Relaxed structures from a DFT study of interstitial H next to interstitial H in BAs (F-43m)

They can include metastable forms, forms that only their symmetry keeps from distorting, and reference structures, such as a clean host or a free molecule. Many lattices were held, and may come from another functional. Learned potentials proposed many of the starting structures, and made any amorphous part.

A supercell with the defect (32 As, 32 B and 2 H atoms), relaxed in HSE06:
66
Lattice="0 9.569 0 -9.569 0 0 0 0 9.569" pbc="T T T"
B -7.175 7.174 0.001
B -4.781 9.568 0.001
As -1.367 3.739 1.046
As -8.306 1.132 1.165
As -3.591 1.202 1.193
As -5.982 3.588 1.197
As -8.379 5.977 1.196
As -3.618 6.008 1.191
As -5.954 8.34 1.198
As -1.194 8.376 1.195
H -0.597 2.834 1.953
B -2.39 0.004 2.385
B -4.78 2.394 2.39
B -7.17 4.791 2.388
B -2.444 4.836 2.382
B -9.567 7.175 2.388
B -4.779 7.178 2.396
B -7.124 9.519 2.373
B -9.1 1.943 2.842
H -8.406 1.267 3.518
As -5.964 1.192 3.593
As -3.59 3.591 3.583
As -5.974 5.978 3.59
As -1.2 5.982 3.579
As -8.369 8.355 3.591
As -3.583 8.371 3.589
As -1.219 1.13 3.654
As -8.306 3.62 3.653
B -4.771 0.001 4.784
B -7.124 2.412 4.835
B -2.389 2.399 4.78
B -4.781 4.783 4.786
B -0.002 4.793 4.78
B -7.171 7.17 4.784
B -2.387 7.175 4.784
B -0.019 9.513 4.84
As -8.369 1.193 5.998
As -3.583 1.195 5.982
As -5.954 3.587 6.014
As -1.194 3.589 5.977
As -8.374 5.979 5.983
As -3.591 5.982 5.974
As -1.198 8.343 6.01
As -5.98 8.374 5.979
B -7.171 0.001 7.183
B -2.387 0.001 7.178
B -9.567 2.396 7.178
B -4.778 2.388 7.176
B -7.175 4.783 7.18
B -2.394 4.789 7.165
B -9.562 7.171 7.182
B -4.784 7.18 7.173
As -3.618 3.593 8.345
As -5.975 1.194 8.375
As -1.2 1.205 8.372
As -8.379 3.588 8.376
As -5.991 5.984 8.37
As -1.199 5.998 8.356
As -8.374 8.37 8.375
As -3.591 8.38 8.371
B -2.443 2.403 9.518
B -0.001 4.818 9.536
B -0.003 0.004 9.56
B -7.17 2.396 9.563
B -4.795 4.791 9.562
B -2.394 7.188 9.564

A supercell with the defect (32 As, 32 B and 2 H atoms), relaxed in PBEsol:
66
Lattice="0 9.569 0 -9.569 0 0 0 0 9.569" pbc="T T T"
B -7.175 7.175 0.001
B -4.782 9.568 0.002
As -1.362 3.733 1.052
As -8.307 1.133 1.159
As -3.591 1.201 1.193
As -5.981 3.588 1.196
As -8.379 5.978 1.196
As -3.617 6.008 1.19
As -5.955 8.341 1.199
As -1.193 8.377 1.194
H -0.589 2.798 1.989
B -2.391 0.004 2.384
B -4.78 2.395 2.39
B -7.168 4.793 2.387
B -2.442 4.835 2.383
B -9.567 7.176 2.388
B -4.778 7.178 2.396
B -7.128 9.523 2.376
B -9.116 1.96 2.825
H -8.401 1.273 3.511
As -5.965 1.193 3.592
As -3.591 3.591 3.583
As -5.973 5.979 3.59
As -1.201 5.983 3.579
As -8.369 8.356 3.59
As -3.583 8.371 3.589
As -1.225 1.127 3.656
As -8.306 3.626 3.651
B -4.771 0.001 4.783
B -7.127 2.409 4.831
B -2.391 2.4 4.78
B -4.781 4.782 4.786
B -0.004 4.796 4.78
B -7.171 7.171 4.783
B -2.387 7.175 4.784
B -0.017 9.514 4.839
As -8.369 1.194 5.997
As -3.583 1.195 5.982
As -5.955 3.585 6.013
As -1.193 3.59 5.976
As -8.374 5.98 5.983
As -3.591 5.982 5.974
As -1.198 8.342 6.011
As -5.979 8.375 5.978
B -7.171 0.001 7.182
B -2.387 0 7.178
B -9.567 2.397 7.177
B -4.778 2.388 7.176
B -7.175 4.783 7.178
B -2.393 4.789 7.166
B -9.561 7.17 7.183
B -4.784 7.18 7.173
As -3.616 3.594 8.346
As -5.974 1.194 8.374
As -1.201 1.206 8.371
As -8.378 3.588 8.375
As -5.99 5.984 8.369
As -1.199 5.995 8.358
As -8.374 8.371 8.374
As -3.592 8.379 8.371
B -2.442 2.401 9.519
B -9.568 4.814 9.539
B -0.004 0.005 9.557
B -7.168 2.397 9.561
B -4.794 4.792 9.562
B -2.393 7.187 9.564

A supercell with the defect (32 As, 32 B and 2 H atoms), relaxed in RPBE:
66
Lattice="0 9.569 0 -9.569 0 0 0 0 9.569" pbc="T T T"
B -7.175 7.175 0.001
B -4.781 9.568 0.002
As -1.359 3.732 1.053
As -8.307 1.134 1.158
As -3.591 1.201 1.193
As -5.981 3.588 1.196
As -8.378 5.979 1.196
As -3.616 6.007 1.19
As -5.954 8.341 1.198
As -1.193 8.377 1.194
H -0.583 2.808 1.98
B -2.392 0.003 2.384
B -4.781 2.394 2.39
B -7.168 4.793 2.387
B -2.441 4.833 2.384
B -9.567 7.176 2.388
B -4.778 7.177 2.397
B -7.127 9.522 2.374
B -9.116 1.957 2.827
H -8.41 1.277 3.508
As -5.965 1.193 3.592
As -3.591 3.591 3.583
As -5.973 5.979 3.591
As -1.2 5.983 3.579
As -8.369 8.357 3.59
As -3.584 8.371 3.589
As -1.227 1.128 3.656
As -8.307 3.627 3.651
B -4.772 0.001 4.783
B -7.127 2.411 4.832
B -2.392 2.4 4.781
B -4.781 4.783 4.786
B -0.004 4.796 4.78
B -7.171 7.171 4.783
B -2.388 7.175 4.784
B -0.019 9.513 4.84
As -8.369 1.194 5.996
As -3.584 1.195 5.982
As -5.954 3.587 6.013
As -1.193 3.59 5.976
As -8.374 5.98 5.983
As -3.591 5.982 5.974
As -1.198 8.342 6.011
As -5.979 8.375 5.978
B -7.171 0.001 7.182
B -2.388 0 7.179
B -9.567 2.396 7.178
B -4.778 2.388 7.177
B -7.175 4.783 7.179
B -2.393 4.788 7.166
B -9.56 7.17 7.184
B -4.784 7.18 7.174
As -3.616 3.594 8.347
As -5.974 1.194 8.374
As -1.2 1.205 8.37
As -8.378 3.588 8.375
As -5.99 5.984 8.369
As -1.198 5.995 8.358
As -8.373 8.371 8.373
As -3.591 8.379 8.371
B -2.44 2.4 9.521
B -9.567 4.814 9.539
B -0.004 0.004 9.557
B -7.169 2.397 9.561
B -4.794 4.791 9.562
B -2.393 7.187 9.565

A supercell with the defect (32 As, 32 B and 2 H atoms), relaxed in r2SCAN:
66
Lattice="0 9.569 0 -9.569 0 0 0 0 9.569" pbc="T T T"
B -7.174 7.174 0.001
B -4.78 9.568 0.001
As -1.362 3.736 1.048
As -8.309 1.133 1.162
As -3.589 1.202 1.194
As -5.982 3.587 1.198
As -8.378 5.978 1.196
As -3.616 6.007 1.191
As -5.954 8.341 1.197
As -1.193 8.376 1.196
H -0.588 2.829 1.958
B -2.391 0.003 2.387
B -4.78 2.393 2.391
B -7.17 4.791 2.389
B -2.442 4.833 2.382
B -9.567 7.174 2.389
B -4.779 7.177 2.395
B -7.125 9.519 2.371
B -9.115 1.955 2.83
H -8.417 1.283 3.501
As -5.965 1.192 3.592
As -3.589 3.59 3.583
As -5.974 5.979 3.59
As -1.2 5.981 3.58
As -8.37 8.355 3.591
As -3.584 8.37 3.589
As -1.223 1.129 3.655
As -8.308 3.622 3.651
B -4.772 0 4.784
B -7.125 2.413 4.835
B -2.391 2.398 4.781
B -4.779 4.783 4.786
B -0.003 4.794 4.781
B -7.171 7.17 4.784
B -2.388 7.174 4.784
B -0.022 9.512 4.841
As -8.37 1.193 5.998
As -3.584 1.195 5.983
As -5.954 3.587 6.013
As -1.193 3.589 5.978
As -8.374 5.979 5.984
As -3.59 5.982 5.975
As -1.199 8.343 6.011
As -5.979 8.374 5.979
B -7.171 0.001 7.183
B -2.388 0 7.179
B -9.567 2.395 7.179
B -4.779 2.39 7.176
B -7.174 4.783 7.18
B -2.392 4.788 7.166
B -9.562 7.171 7.183
B -4.784 7.179 7.174
As -3.616 3.593 8.346
As -5.974 1.194 8.374
As -1.2 1.205 8.373
As -8.378 3.588 8.375
As -5.989 5.983 8.37
As -1.197 5.997 8.356
As -8.373 8.37 8.374
As -3.59 8.378 8.371
B -2.441 2.403 9.52
B 0 4.816 9.537
B -0.003 0.003 9.56
B -7.17 2.395 9.563
B -4.795 4.79 9.563
B -2.392 7.187 9.565
